Relaxed structures from a DFT study of gaseous InF2(NH2); name: amidodifluoroindium

They can include metastable forms and fragments. An ion may have rearranged or come apart. Learned potentials proposed many of the starting structures.

The neutral form of InF2(NH2) (2 F, 2 H, 1 In and 1 N atoms, singlet), relaxed in ωB97X-D3(BJ):
6
pbc="F F F"
In 0.134 -0.358 -0.689
F 0.116 -2.28 -0.934
F 0.424 0.573 -2.363
N 0.036 0.538 1.086
H -0.271 1.501 1.084
H -0.439 0.026 1.816

The cation of InF2(NH2) (2 F, 2 H, 1 In and 1 N atoms, charge +1, doublet), relaxed in ωB97X-D3(BJ):
6
pbc="F F F"
In 0.258 -0.445 -1.051
F 0.227 -2.294 -0.717
F 0.469 1.082 -2.126
N -0.232 0.406 0.948
H -0.295 1.406 1.162
H -0.426 -0.155 1.784

The anion of InF2(NH2) (2 F, 2 H, 1 In and 1 N atoms, charge -1, doublet), relaxed in ωB97X-D3(BJ):
6
pbc="F F F"
In -0.751 -0.596 -0.582
F 0.467 -2.224 -0.356
F -0.127 0.383 -2.268
N -0.252 0.689 1.033
H 0.495 0.228 1.548
H 0.169 1.52 0.625
